Relaxed point defects in Zr15Sb2Sn14Ni16 (Cm)

Each is one defect in a periodic cell, named by the atoms that it adds and removes. Nearby atoms may have rearranged, and its site needn't be the most stable one. Unless it was free, the lattice is the bulk crystal's, which may come from another functional.

One Zr vacancy (Ni32Sb4Sn28Zr29, net moment 0.6 μB), relaxed in r2SCAN:
93
Lattice="-12.2155 0 -0.0228 -12.2324 8.6343 -8.6505 -12.2324 -8.6343 -8.6505" pbc="T T T"
Zr -30.583 0 -17.297
Sn -27.454 0 -17.295
Sb -24.487 -2.124 -15.169
Sb -24.487 2.124 -15.169
Zr -27.538 -2.151 -15.148
Zr -21.427 -2.157 -15.12
Ni -29.052 0 -15.146
Ni -22.975 0 -15.064
Zr -27.538 2.151 -15.148
Zr -21.427 2.157 -15.12
Zr -24.446 -4.325 -12.966
Zr -18.353 -4.308 -12.967
Ni -25.969 -2.163 -13.015
Ni -19.883 -2.163 -12.982
Sn -27.457 0 -13.004
Zr -18.361 0 -12.971
Ni -25.969 2.163 -13.015
Ni -19.883 2.163 -12.982
Zr -24.446 4.325 -12.966
Zr -18.353 4.308 -12.967
Sn -21.437 0 -12.949
Sn -24.447 -2.119 -10.869
Sn -24.447 2.119 -10.869
Zr -15.268 -6.479 -10.783
Ni -22.934 -4.329 -10.833
Ni -16.822 -4.317 -10.818
Zr -27.492 -2.153 -10.831
Zr -21.394 -2.176 -10.825
Sn -18.338 -2.101 -10.768
Ni -22.922 0 -10.835
Ni -16.803 0 -10.847
Sn -18.338 2.101 -10.768
Zr -27.492 2.153 -10.831
Zr -21.394 2.176 -10.825
Ni -22.934 4.329 -10.833
Ni -16.822 4.317 -10.818
Zr -15.268 6.479 -10.783
Ni -19.891 -6.495 -8.655
Zr -24.451 -4.309 -8.692
Sn -21.411 -4.345 -8.673
Zr -18.353 -4.32 -8.673
Ni -19.906 -2.225 -8.662
Ni -13.763 -2.153 -8.653
Zr -24.461 0 -8.685
Sn -21.279 0 -8.671
Sn -15.383 0 -8.663
Ni -19.906 2.225 -8.662
Ni -13.763 2.153 -8.653
Zr -24.451 4.309 -8.692
Sn -21.411 4.345 -8.673
Zr -18.353 4.32 -8.673
Ni -19.891 6.495 -8.655
Ni -13.779 -6.435 -8.621
Sn -15.303 -4.297 -8.648
Sn -15.303 4.297 -8.648
Ni -13.779 6.435 -8.621
Sb -18.344 -2.087 -6.579
Sb -18.344 2.087 -6.579
Sn -18.352 -6.472 -6.505
Ni -16.834 -4.29 -6.494
Ni -10.722 -4.33 -6.49
Zr -21.411 -2.17 -6.535
Sn -12.236 -2.154 -6.495
Zr -15.282 -2.132 -6.498
Ni -10.692 0 -6.516
Zr -15.282 2.132 -6.498
Zr -21.411 2.17 -6.535
Sn -12.236 2.154 -6.495
Ni -16.834 4.29 -6.494
Ni -10.722 4.33 -6.49
Sn -18.352 6.472 -6.505
Ni -16.786 0 -6.431
Ni -7.621 -2.158 -4.359
Sn -9.155 0 -4.365
Ni -7.621 2.158 -4.359
Sn -15.285 -4.298 -4.341
Sn -9.167 -4.306 -4.339
Ni -13.745 -2.164 -4.327
Sn -15.269 0 -4.314
Zr -12.219 0 -4.326
Zr -6.104 0 -4.316
Ni -13.745 2.164 -4.327
Sn -15.285 4.298 -4.341
Sn -9.167 4.306 -4.339
Zr -9.171 -2.154 -2.186
Sn -6.111 -2.152 -2.169
Ni -10.639 0 -2.222
Zr -9.171 2.154 -2.186
Sn -6.111 2.152 -2.169
Sn -12.216 -2.089 -2.11
Ni -4.586 0 -2.144
Sn -12.216 2.089 -2.11
Sn -9.266 0 -0.036

One Ni vacancy (Ni31Sb4Sn28Zr30), relaxed in r2SCAN:
93
Lattice="-12.2155 0 -0.0228 -12.2324 8.6343 -8.6505 -12.2324 -8.6343 -8.6505" pbc="T T T"
Zr -30.557 0 -17.291
Sn -27.429 0 -17.29
Ni -29.042 0 -15.152
Sn -30.596 -2.16 -15.145
Zr -21.46 -2.08 -15.107
Zr -21.46 2.08 -15.107
Sn -30.596 2.16 -15.145
Zr -24.355 0 -13.095
Sn -21.405 -4.298 -12.99
Zr -18.353 -4.304 -12.952
Ni -25.957 -2.158 -13.017
Ni -19.872 -2.167 -12.971
Sn -27.46 0 -13.022
Zr -18.327 0 -12.954
Ni -25.957 2.158 -13.017
Ni -19.872 2.167 -12.971
Sn -21.405 4.298 -12.99
Zr -18.353 4.304 -12.952
Sn -21.366 0 -12.946
Sn -24.447 -2.136 -10.856
Ni -16.758 0 -10.885
Sn -24.447 2.136 -10.856
Sn -24.447 -6.536 -10.76
Zr -21.406 -6.457 -10.833
Sn -18.346 -6.48 -10.81
Zr -15.274 -6.479 -10.782
Ni -22.934 -4.32 -10.827
Ni -16.828 -4.314 -10.811
Zr -27.504 -2.153 -10.849
Zr -21.38 -2.165 -10.786
Ni -22.927 0 -10.833
Zr -27.504 2.153 -10.849
Zr -21.38 2.165 -10.786
Ni -22.934 4.32 -10.827
Ni -16.828 4.314 -10.811
Sn -24.447 6.536 -10.76
Zr -21.406 6.457 -10.833
Sn -18.346 6.48 -10.81
Zr -15.274 6.479 -10.782
Sn -18.337 -2.079 -10.735
Sn -18.337 2.079 -10.735
Zr -24.454 -4.299 -8.691
Zr -18.355 -4.32 -8.668
Sn -15.305 -4.288 -8.654
Ni -13.759 -2.146 -8.659
Zr -24.441 0 -8.677
Sn -21.29 0 -8.659
Sn -15.385 0 -8.668
Ni -13.759 2.146 -8.659
Zr -24.454 4.299 -8.691
Zr -18.355 4.32 -8.668
Sn -15.305 4.288 -8.654
Ni -19.887 -6.489 -8.639
Ni -13.788 -6.417 -8.629
Sn -21.414 -4.355 -8.645
Ni -19.912 -2.235 -8.636
Ni -19.912 2.235 -8.636
Sn -21.414 4.355 -8.645
Ni -13.788 6.417 -8.629
Ni -19.887 6.489 -8.639
Sb -18.347 -2.095 -6.566
Sb -18.347 2.095 -6.566
Zr -15.311 -6.463 -6.502
Sb -12.248 -6.488 -6.547
Ni -16.838 -4.292 -6.492
Ni -10.719 -4.337 -6.48
Sn -12.239 -2.154 -6.492
Zr -9.198 -2.168 -6.494
Zr -15.287 -2.13 -6.497
Ni -10.705 0 -6.491
Zr -15.287 2.13 -6.497
Sn -12.239 2.154 -6.492
Zr -9.198 2.168 -6.494
Ni -16.838 4.292 -6.492
Ni -10.719 4.337 -6.48
Zr -15.311 6.463 -6.502
Sb -12.248 6.488 -6.547
Ni -16.792 0 -6.431
Sn -9.163 0 -4.351
Sn -15.282 -4.306 -4.34
Zr -12.229 -4.294 -4.313
Ni -13.747 -2.158 -4.325
Ni -7.631 -2.164 -4.345
Sn -15.273 0 -4.312
Zr -12.229 0 -4.319
Zr -6.112 0 -4.309
Ni -13.747 2.158 -4.325
Ni -7.631 2.164 -4.345
Sn -15.282 4.306 -4.34
Zr -12.229 4.294 -4.313
Ni -10.648 0 -2.202
Ni -4.588 0 -2.142
Sn -9.213 0 -0.085

One Sn vacancy (Ni32Sb4Sn27Zr30), relaxed in r2SCAN:
93
Lattice="-12.2155 0 -0.0228 -12.2324 8.6343 -8.6505 -12.2324 -8.6343 -8.6505" pbc="T T T"
Sb -24.457 -2.085 -15.187
Ni -29.039 0 -15.178
Sb -24.457 2.085 -15.187
Zr -21.405 -2.125 -15.13
Ni -22.907 0 -15.056
Zr -21.405 2.125 -15.13
Zr -24.456 -4.332 -12.966
Sn -21.402 -4.305 -12.979
Zr -18.348 -4.302 -12.958
Ni -25.965 -2.171 -13.017
Ni -19.854 -2.159 -12.976
Zr -30.525 0 -13.03
Sn -27.463 0 -13.043
Zr -24.434 0 -12.959
Ni -25.965 2.171 -13.017
Ni -19.854 2.159 -12.976
Zr -24.456 4.332 -12.966
Sn -21.402 4.305 -12.979
Zr -18.348 4.302 -12.958
Sn -21.372 0 -12.942
Ni -16.743 0 -10.915
Sn -18.339 -6.458 -10.799
Zr -15.273 -6.467 -10.793
Ni -22.937 -4.331 -10.824
Ni -16.816 -4.317 -10.82
Sn -24.443 -2.164 -10.82
Zr -21.376 -2.16 -10.794
Zr -27.503 -2.147 -10.85
Ni -22.923 0 -10.806
Zr -27.503 2.147 -10.85
Sn -24.443 2.164 -10.82
Zr -21.376 2.16 -10.794
Ni -22.937 4.331 -10.824
Ni -16.816 4.317 -10.82
Sn -18.339 6.458 -10.799
Zr -15.273 6.467 -10.793
Sn -18.335 -2.066 -10.745
Sn -18.335 2.066 -10.745
Ni -19.879 -6.491 -8.663
Sn -21.423 -4.347 -8.663
Zr -18.363 -4.3 -8.674
Sn -15.331 -4.292 -8.654
Zr -12.273 -4.348 -8.66
Ni -13.775 -2.157 -8.651
Sn -21.297 0 -8.657
Sn -15.407 0 -8.667
Ni -13.775 2.157 -8.651
Sn -21.423 4.347 -8.663
Zr -18.363 4.3 -8.674
Sn -15.331 4.292 -8.654
Zr -12.273 4.348 -8.66
Ni -19.879 6.491 -8.663
Ni -13.767 -6.372 -8.626
Ni -19.908 -2.226 -8.64
Zr -12.243 0 -8.645
Ni -19.908 2.226 -8.64
Ni -13.767 6.372 -8.626
Sb -18.344 -2.086 -6.563
Sb -18.344 2.086 -6.563
Sn -18.339 -6.459 -6.527
Zr -15.298 -6.439 -6.493
Ni -10.731 -4.353 -6.482
Ni -16.826 -4.295 -6.49
Sn -12.237 -2.165 -6.497
Zr -9.193 -2.173 -6.495
Zr -15.286 -2.129 -6.492
Ni -10.705 0 -6.497
Zr -15.286 2.129 -6.492
Sn -12.237 2.165 -6.497
Zr -9.193 2.173 -6.495
Ni -16.826 4.295 -6.49
Ni -10.731 4.353 -6.482
Zr -15.298 6.439 -6.493
Sn -18.339 6.459 -6.527
Ni -16.775 0 -6.406
Sn -9.145 0 -4.368
Sn -15.278 -4.305 -4.338
Ni -13.753 -2.163 -4.32
Ni -7.615 -2.164 -4.345
Sn -15.245 0 -4.298
Zr -12.214 0 -4.33
Zr -6.086 0 -4.271
Ni -13.753 2.163 -4.32
Ni -7.615 2.164 -4.345
Sn -15.278 4.305 -4.338
Ni -10.639 0 -2.252
Zr -9.164 -2.149 -2.186
Zr -9.164 2.149 -2.186
Sn -12.206 -2.069 -2.116
Ni -4.601 0 -2.15
Sn -12.206 2.069 -2.116
Sn -9.291 0 -0.029
Zr -6.165 0 -0.013

One Sb vacancy (Ni32Sb3Sn28Zr30), relaxed in r2SCAN:
93
Lattice="-12.2155 0 -0.0228 -12.2324 8.6343 -8.6505 -12.2324 -8.6343 -8.6505" pbc="T T T"
Zr -30.575 -0.001 -17.308
Ni -29.047 0.003 -15.158
Zr -21.425 -2.11 -15.131
Ni -22.885 -0.059 -15.089
Zr -21.408 2.138 -15.137
Zr -24.461 -4.332 -12.971
Sn -21.406 -4.304 -12.984
Zr -18.353 -4.301 -12.955
Ni -25.963 -2.164 -13.011
Ni -19.877 -2.15 -12.963
Sn -27.488 -0.011 -13.044
Zr -24.448 -0.005 -12.969
Zr -18.348 0.001 -12.966
Ni -25.975 2.168 -12.999
Ni -19.874 2.16 -12.977
Sn -21.408 4.292 -12.965
Zr -18.352 4.303 -12.96
Sn -21.398 0.02 -12.943
Ni -16.76 -0.001 -10.894
Zr -27.483 2.152 -10.879
Zr -15.26 -6.471 -10.757
Ni -22.938 -4.32 -10.823
Ni -16.822 -4.306 -10.805
Zr -27.505 -2.152 -10.847
Sn -24.449 -2.16 -10.83
Zr -21.387 -2.158 -10.797
Ni -22.933 -0.004 -10.821
Sn -24.426 2.16 -10.835
Zr -21.376 2.159 -10.786
Ni -22.935 4.33 -10.823
Ni -16.822 4.307 -10.825
Sn -18.34 6.474 -10.818
Zr -15.278 6.473 -10.787
Sn -18.34 -2.076 -10.737
Sn -18.331 2.081 -10.745
Ni -19.871 -6.484 -8.657
Ni -13.829 -6.422 -8.685
Sn -21.419 -4.362 -8.675
Zr -24.456 -4.314 -8.683
Zr -18.351 -4.318 -8.67
Ni -13.757 -2.154 -8.656
Sn -21.298 -0.006 -8.652
Sn -15.39 0.006 -8.675
Ni -13.759 2.146 -8.661
Zr -24.46 4.313 -8.684
Sn -21.411 4.348 -8.66
Zr -18.351 4.314 -8.673
Sn -15.308 4.278 -8.659
Ni -19.873 6.486 -8.663
Sn -15.3 -4.274 -8.634
Ni -19.915 -2.237 -8.641
Zr -12.236 -0.001 -8.648
Ni -19.905 2.222 -8.64
Ni -13.799 6.408 -8.627
Sn -15.2 8.614 -8.637
Sb -18.355 -2.095 -6.569
Sb -18.347 2.094 -6.569
Sb -12.255 6.522 -6.555
Sn -18.348 -6.475 -6.504
Zr -15.316 -6.465 -6.507
Ni -16.836 -4.297 -6.496
Ni -10.713 -4.315 -6.477
Sn -12.26 -2.159 -6.492
Zr -9.219 -2.199 -6.492
Zr -15.294 -2.118 -6.495
Ni -10.709 -0.006 -6.495
Zr -15.287 2.128 -6.497
Sn -12.239 2.158 -6.493
Zr -9.197 2.171 -6.496
Ni -16.838 4.286 -6.494
Ni -10.73 4.346 -6.484
Sn -18.352 6.471 -6.503
Zr -15.312 6.452 -6.506
Ni -16.792 0.001 -6.432
Sn -15.279 -4.293 -4.361
Ni -7.63 -2.169 -4.351
Sn -9.155 -0.002 -4.365
Ni -7.625 2.164 -4.351
Zr -12.227 -4.28 -4.3
Ni -13.746 -2.156 -4.322
Sn -15.271 0.007 -4.307
Zr -12.227 0 -4.324
Zr -6.109 -0.001 -4.311
Ni -13.745 2.16 -4.324
Sn -15.284 4.301 -4.338
Zr -9.164 -2.155 -2.182
Ni -10.649 0.003 -2.23
Zr -9.16 2.155 -2.187
Sn -6.101 2.159 -2.168
Sn -12.215 -2.078 -2.099
Ni -4.583 -0.001 -2.145
Sn -12.196 2.089 -2.12
Sn -9.247 0.006 -0.044
